Relaxed structures: P-4m2 AlInAs2(100) [zincblende (110)] on F-43m ZnTe(100)

3 cells of AlInAs2(100) on 4 of ZnTe(100), with [001] along [001]; the film is strained by +3.2% and −2.0% in the plane and −0.8% along its normal. The learned potential PET-MAD placed the film on the substrate, for up to three pairs of terminations. DFT then relaxed up to 6 Å on each side of the interface, with the rest of the substrate held and the rest of the film rigid, and the same atoms of each slab alone.

The interface (18 Al, 36 As, 18 In, 24 Te and 24 Zn atoms), relaxed in r2SCAN+rVV10:
120
Lattice="4.303 4.303 0 -8.606 8.606 0 0 0 56" pbc="T T F"
Zn -0.003 0.005 7.433
Zn -4.306 4.308 7.433
Te 0.002 2.439 7.481
Te 0.004 6.177 7.477
Te -4.301 6.742 7.481
Te -4.299 10.48 7.477
Zn -2.15 2.154 9.072
Zn -6.453 6.457 9.072
Zn -2.148 6.455 9.07
Zn -6.451 10.758 9.07
Te -2.165 4.304 10.608
Te 2.165 4.303 10.608
Te -6.468 8.607 10.608
Te -2.138 8.606 10.608
Zn 0 0 12.133
Zn -4.303 4.303 12.133
Zn 0 4.303 12.133
Zn -4.303 8.606 12.133
Te 0 2.151 13.654
Te -4.303 6.455 13.654
Te 0 6.455 13.654
Te -4.303 10.758 13.654
Zn -2.151 2.151 15.175
Zn 2.151 2.151 15.175
Zn -6.455 6.455 15.175
Zn -2.152 6.455 15.175
Te -2.151 4.303 16.697
Te 2.151 4.303 16.697
Te -6.455 8.606 16.697
Te -2.151 8.606 16.697
Zn 0 0 18.218
Zn -4.303 4.303 18.218
Zn 0 4.303 18.218
Zn -4.303 8.606 18.218
Te -0.031 6.44 19.674
Te -4.314 6.477 19.725
Te 0.022 2.162 19.75
Te -4.317 10.74 19.799
Zn -2.197 2.219 21.166
Zn -2.16 6.318 21.218
Zn 2.12 2.224 21.347
Zn -6.437 6.507 21.29
Te -1.856 8.544 22.585
Te 2.312 4.447 22.686
Te -2.367 4.269 22.882
Te -6.488 8.483 23.113
Zn -0.01 4.745 23.693
Zn -4.058 8.575 23.903
In -0.465 8.573 25.411
As 2.719 3.005 25.724
As -0.001 6.045 25.739
In -3.3 11.69 25.774
As -2.973 9.09 25.967
In 2.473 5.504 26.182
As -3.511 5.518 27.534
Al -1.081 5.126 27.74
As -0.482 2.719 27.777
As -6.32 8.416 27.811
Al 1.972 2.238 27.887
Al -3.911 7.951 27.876
In -0.269 8.704 29.729
In 2.545 5.852 29.812
As -0.078 6.077 29.81
In -3.179 11.513 29.831
As 2.846 3.251 29.924
As -2.888 8.914 29.888
Al 1.831 2.215 31.885
As -0.594 2.655 31.884
Al -1.038 5.083 31.885
As -3.463 5.524 31.884
Al -3.906 7.952 31.885
As -6.331 8.393 31.884
As 2.807 3.198 33.938
In 2.547 5.804 33.938
As -0.062 6.066 33.938
In -0.322 8.673 33.938
As -2.931 8.935 33.938
In -3.191 11.542 33.938
Al 1.831 2.215 35.992
As -0.594 2.655 35.992
Al -1.038 5.083 35.992
As -3.463 5.524 35.992
Al -3.906 7.952 35.992
As -6.331 8.393 35.992
As 2.807 3.198 38.045
In 2.547 5.804 38.045
As -0.062 6.066 38.045
In -0.322 8.673 38.045
As -2.931 8.935 38.045
In -3.191 11.542 38.045
Al 1.831 2.215 40.1
As -0.594 2.655 40.099
Al -1.038 5.083 40.1
As -3.463 5.524 40.099
Al -3.906 7.952 40.1
As -6.331 8.393 40.099
As 2.807 3.198 42.153
In 2.547 5.804 42.153
As -0.062 6.066 42.153
In -0.322 8.673 42.153
As -2.931 8.935 42.153
In -3.191 11.542 42.153
Al 1.819 2.204 44.18
As -0.614 2.639 44.233
Al -1.05 5.072 44.18
As -3.483 5.508 44.233
Al -3.918 7.941 44.18
As -6.352 8.376 44.233
As 2.829 3.206 46.207
As -0.039 6.075 46.207
As -2.908 8.944 46.207
In 2.574 5.818 46.381
In -0.294 8.686 46.381
In -3.163 11.555 46.381
Al 1.547 1.932 47.834
Al -1.321 4.801 47.834
Al -4.19 7.669 47.834
As -0.676 2.575 48.577
As -3.545 5.443 48.577
As -6.413 8.312 48.577

The strained slab of P-4m2 AlInAs2(100) [zincblende (110)] alone (18 Al, 36 As and 18 In atoms), relaxed in r2SCAN+rVV10:
72
Lattice="4.303 4.303 0 -8.606 8.606 0 0 0 38.4" pbc="T T F"
As 2.671 3.061 7.689
As -0.197 5.93 7.69
As -3.066 8.798 7.69
In 2.241 5.501 8.359
In -0.628 8.37 8.359
In -3.497 11.239 8.359
Al 1.839 2.223 9.844
Al -1.029 5.092 9.845
Al -3.898 7.96 9.845
As -0.59 2.664 9.907
As -3.458 5.532 9.906
As -6.327 8.4 9.907
As 2.792 3.186 11.954
In 2.545 5.806 11.991
As -0.076 6.055 11.955
In -0.325 8.675 11.992
As -2.944 8.923 11.954
In -3.193 11.543 11.992
Al 1.833 2.233 14.019
As -0.592 2.673 14.018
Al -1.036 5.101 14.019
As -3.461 5.542 14.018
Al -3.904 7.97 14.019
As -6.329 8.41 14.018
As 2.809 3.215 16.072
In 2.549 5.822 16.072
As -0.06 6.084 16.072
In -0.32 8.691 16.072
As -2.929 8.953 16.072
In -3.189 11.559 16.072
Al 1.833 2.233 18.126
As -0.592 2.673 18.126
Al -1.036 5.101 18.126
As -3.461 5.542 18.126
Al -3.904 7.97 18.126
As -6.329 8.41 18.126
As 2.809 3.215 20.18
In 2.549 5.822 20.179
As -0.06 6.084 20.18
In -0.32 8.691 20.179
As -2.929 8.953 20.18
In -3.189 11.559 20.179
Al 1.833 2.233 22.234
As -0.592 2.673 22.233
Al -1.036 5.101 22.234
As -3.461 5.542 22.233
Al -3.904 7.97 22.234
As -6.329 8.41 22.233
As 2.809 3.215 24.287
In 2.549 5.822 24.287
As -0.06 6.084 24.287
In -0.32 8.691 24.287
As -2.929 8.953 24.287
In -3.189 11.559 24.287
Al 1.821 2.222 26.314
Al -1.048 5.09 26.314
Al -3.917 7.959 26.314
As -0.612 2.657 26.367
As -3.481 5.525 26.367
As -6.35 8.394 26.367
As 2.831 3.224 28.342
As -0.037 6.093 28.342
As -2.906 8.961 28.342
In 2.576 5.836 28.515
In -0.292 8.704 28.515
In -3.161 11.573 28.515
Al 1.549 1.95 29.968
Al -1.319 4.818 29.968
Al -4.188 7.687 29.968
As -0.674 2.592 30.711
As -3.543 5.461 30.711
As -6.411 8.329 30.711

The interface (18 Al, 36 As, 18 In, 24 Te and 24 Zn atoms), relaxed in r2SCAN+rVV10:
120
Lattice="4.303 4.303 0 -8.606 8.606 0 0 0 56" pbc="T T F"
Te 0.005 6.438 6.794
Te -4.298 10.741 6.794
Zn -1.569 6.461 8.72
Zn 1.576 6.464 8.725
Zn -5.872 10.764 8.72
Zn -2.727 10.767 8.725
Te -2.152 4.312 10.116
Te 2.153 4.307 10.114
Te -6.455 8.615 10.116
Te -2.15 8.61 10.114
Zn 0 0.021 11.655
Zn -4.303 4.324 11.655
Zn 0.001 4.281 11.652
Zn -4.302 8.584 11.652
Te 0 2.151 13.166
Te -4.303 6.455 13.166
Te 0 6.455 13.166
Te -4.303 10.758 13.166
Zn -2.151 2.151 14.688
Zn 2.151 2.151 14.688
Zn -6.455 6.455 14.688
Zn -2.152 6.455 14.688
Te -2.151 4.303 16.209
Te 2.151 4.303 16.209
Te -6.455 8.606 16.209
Te -2.151 8.606 16.209
Zn 0 0 17.73
Zn -4.303 4.303 17.73
Zn 0 4.303 17.73
Zn -4.303 8.606 17.73
Te 0 2.151 19.252
Te -4.303 6.455 19.252
Te 0 6.455 19.252
Te -4.303 10.758 19.252
Zn -2.127 10.617 20.713
Zn -6.46 10.739 20.698
Zn -2.151 2.235 20.811
Zn -2.167 6.388 20.865
Te -6.257 8.555 22.089
Te 1.973 4.276 22.215
Te -2.377 8.601 22.323
Te -2.091 4.259 22.572
Zn 0.024 0.254 23.05
Zn -4.511 4.576 23.637
Zn 0.148 4.164 24.247
Zn -4.57 9.11 24.171
Te 0.691 1.703 24.986
Te -4.379 6.678 25.06
As -1.371 7.807 26.239
As -4.271 10.625 26.168
As 1.263 5.003 26.326
Al 3.678 4.44 26.567
Al -1.877 10.172 26.707
Al 0.781 7.272 27.041
In -5.47 9.515 28.32
In -2.584 6.703 28.362
In 0.31 3.698 28.456
As 0.497 1.077 28.577
As -2.248 4.116 28.692
As -5.191 6.939 28.671
As 1.423 4.904 30.546
As -1.466 7.789 30.538
As -4.358 10.625 30.502
Al 3.852 4.449 30.633
Al 0.956 7.341 30.633
Al -1.913 10.22 30.637
As 0.531 1.163 32.642
In 0.271 3.77 32.642
As -2.338 4.032 32.642
In -2.598 6.639 32.642
As -5.207 6.901 32.642
In -5.467 9.508 32.642
Al 3.858 4.484 34.696
As 1.433 4.924 34.695
Al 0.989 7.352 34.696
As -1.436 7.793 34.695
Al -1.879 10.221 34.696
As -4.304 10.662 34.695
As 0.531 1.163 36.749
In 0.271 3.77 36.749
As -2.338 4.032 36.749
In -2.598 6.639 36.749
As -5.207 6.901 36.749
In -5.467 9.508 36.749
Al 3.858 4.484 38.803
As 1.433 4.924 38.803
Al 0.989 7.352 38.803
As -1.436 7.793 38.803
Al -1.879 10.221 38.803
As -4.304 10.662 38.803
As 0.531 1.163 40.856
In 0.271 3.77 40.856
As -2.338 4.032 40.856
In -2.598 6.639 40.856
As -5.207 6.901 40.856
In -5.467 9.508 40.856
Al 3.858 4.484 42.911
As 1.433 4.924 42.91
Al 0.989 7.352 42.911
As -1.436 7.793 42.91
Al -1.879 10.221 42.911
As -4.304 10.662 42.91
In 0.266 3.754 44.937
In -2.603 6.622 44.937
In -5.471 9.491 44.937
As 0.515 1.134 44.977
As -2.353 4.003 44.977
As -5.222 6.871 44.977
As 1.437 4.916 47.02
As -1.432 7.785 47.02
As -4.301 10.653 47.02
Al 3.865 4.475 47.084
Al 0.997 7.344 47.084
Al -1.872 10.213 47.084
In -0.038 3.449 48.567
In -2.906 6.318 48.567
In -5.775 9.187 48.567
As 0.394 1.01 49.238
As -2.475 3.878 49.238
As -5.343 6.747 49.238

The strained slab of P-4m2 AlInAs2(100) [zincblende (110)] alone (18 Al, 36 As and 18 In atoms), relaxed in r2SCAN+rVV10:
72
Lattice="4.303 4.303 0 -8.606 8.606 0 0 0 38.4" pbc="T T F"
As 1.343 4.838 7.672
As -1.526 7.706 7.672
As -4.395 10.575 7.672
Al 3.563 4.189 8.444
Al 0.695 7.058 8.444
Al -2.174 9.927 8.444
In 0.294 3.788 9.876
In -2.575 6.657 9.876
In -5.443 9.525 9.876
As 0.554 1.179 10.052
As -2.314 4.048 10.052
As -5.183 6.917 10.052
As 1.409 4.905 12.025
As -1.46 7.774 12.025
As -4.329 10.643 12.025
Al 3.848 4.476 12.088
Al 0.979 7.345 12.088
Al -1.889 10.213 12.088
As 0.53 1.163 14.114
In 0.271 3.77 14.113
As -2.338 4.032 14.114
In -2.598 6.639 14.113
As -5.207 6.901 14.114
In -5.467 9.507 14.113
Al 3.858 4.484 16.168
As 1.433 4.924 16.167
Al 0.989 7.352 16.168
As -1.436 7.793 16.167
Al -1.879 10.221 16.168
As -4.304 10.661 16.167
As 0.53 1.163 18.221
In 0.271 3.77 18.221
As -2.338 4.032 18.221
In -2.598 6.639 18.221
As -5.207 6.901 18.221
In -5.467 9.507 18.221
Al 3.858 4.484 20.275
As 1.433 4.924 20.274
Al 0.989 7.352 20.275
As -1.436 7.793 20.274
Al -1.879 10.221 20.275
As -4.304 10.661 20.274
As 0.53 1.163 22.328
In 0.271 3.77 22.328
As -2.338 4.032 22.328
In -2.598 6.639 22.328
As -5.207 6.901 22.328
In -5.467 9.507 22.328
Al 3.858 4.484 24.382
As 1.433 4.924 24.382
Al 0.989 7.352 24.382
As -1.436 7.793 24.382
Al -1.879 10.221 24.382
As -4.304 10.661 24.382
As 0.515 1.134 26.448
In 0.266 3.753 26.409
As -2.354 4.003 26.448
In -2.603 6.622 26.409
As -5.222 6.871 26.448
In -5.471 9.491 26.409
As 1.437 4.916 28.492
As -1.432 7.784 28.492
As -4.301 10.653 28.492
Al 3.865 4.475 28.556
Al 0.996 7.344 28.556
Al -1.872 10.212 28.556
In -0.038 3.449 30.039
In -2.906 6.318 30.039
In -5.775 9.187 30.039
As 0.394 1.01 30.71
As -2.475 3.878 30.71
As -5.344 6.747 30.71

The interface (18 Al, 36 As, 18 In, 24 Te and 24 Zn atoms), relaxed in r2SCAN+rVV10:
120
Lattice="4.303 4.303 0 -8.606 8.606 0 0 0 56" pbc="T T F"
Zn -0.003 0.005 7.443
Zn -4.306 4.308 7.443
Te 0.002 2.439 7.491
Te 0.004 6.177 7.487
Te -4.301 6.742 7.491
Te -4.299 10.48 7.487
Zn -2.15 2.154 9.082
Zn -6.453 6.457 9.082
Zn -2.148 6.455 9.08
Zn -6.451 10.758 9.08
Te -2.165 4.304 10.618
Te 2.165 4.303 10.618
Te -6.468 8.607 10.618
Te -2.138 8.606 10.618
Zn 0 0 12.143
Zn -4.303 4.303 12.143
Zn 0 4.303 12.143
Zn -4.303 8.606 12.143
Te 0 2.151 13.664
Te -4.303 6.455 13.664
Te 0 6.455 13.664
Te -4.303 10.758 13.664
Zn -2.151 2.151 15.185
Zn 2.151 2.151 15.185
Zn -6.455 6.455 15.185
Zn -2.152 6.455 15.185
Te -2.151 4.303 16.707
Te 2.151 4.303 16.707
Te -6.455 8.606 16.707
Te -2.151 8.606 16.707
Zn 0 0 18.228
Zn -4.303 4.303 18.228
Zn 0 4.303 18.228
Zn -4.303 8.606 18.228
Te -0.032 6.433 19.696
Te -4.282 6.476 19.744
Te 0.057 2.169 19.762
Te -4.319 10.736 19.802
Zn -2.158 2.195 21.149
Zn -2.131 6.368 21.282
Zn -6.42 6.553 21.256
Zn -6.448 10.734 21.417
Te -2.558 4.224 22.722
Te 2.228 4.478 22.86
Te -6.719 8.547 22.908
Te -1.877 8.57 22.853
Zn -0.235 4.594 23.521
Zn -4.326 8.403 23.634
As 2.135 2.485 25.623
As -0.442 5.635 25.707
Al -1.248 7.954 25.667
As -3.644 8.355 25.94
Al 1.858 4.874 25.974
Al -4.272 10.634 26.413
In -1.742 4.419 27.673
As -4.374 4.583 27.708
As -1.418 1.811 27.837
In 1.172 1.557 27.864
In -4.699 7.136 27.973
As -7.262 7.552 28.014
As -0.628 5.498 29.843
As 2.261 2.696 29.95
Al 1.823 5.129 29.885
Al -1.014 7.934 29.859
As -3.454 8.378 29.925
Al -3.949 10.796 29.986
In 1.112 1.504 31.962
As -1.497 1.765 31.962
In -1.756 4.372 31.962
As -4.365 4.634 31.962
In -4.625 7.241 31.962
As -7.234 7.503 31.962
As 2.274 2.657 34.016
Al 1.831 5.086 34.016
As -0.594 5.526 34.016
Al -1.038 7.954 34.016
As -3.463 8.395 34.016
Al -3.907 10.823 34.016
In 1.112 1.504 36.069
As -1.497 1.765 36.07
In -1.756 4.372 36.069
As -4.365 4.634 36.07
In -4.625 7.241 36.069
As -7.234 7.503 36.07
As 2.274 2.657 38.123
Al 1.831 5.086 38.124
As -0.594 5.526 38.123
Al -1.038 7.954 38.124
As -3.463 8.395 38.123
Al -3.907 10.823 38.124
In 1.112 1.504 40.177
As -1.497 1.765 40.177
In -1.756 4.372 40.177
As -4.365 4.634 40.177
In -4.625 7.241 40.177
As -7.234 7.503 40.177
As 2.274 2.657 42.23
Al 1.831 5.086 42.231
As -0.594 5.526 42.23
Al -1.038 7.954 42.231
As -3.463 8.395 42.23
Al -3.907 10.823 42.231
In 1.108 1.487 44.258
As -1.512 1.736 44.297
In -1.761 4.356 44.258
As -4.381 4.605 44.297
In -4.63 7.224 44.258
As -7.249 7.473 44.297
As 2.278 2.649 46.34
As -0.591 5.518 46.34
As -3.459 8.386 46.34
Al 1.838 5.077 46.405
Al -1.031 7.946 46.405
Al -3.899 10.814 46.405
In 0.804 1.183 47.888
In -2.065 4.051 47.888
In -4.934 6.92 47.888
As 2.67 5.915 48.558
As -0.199 8.783 48.558
As -3.068 11.652 48.558
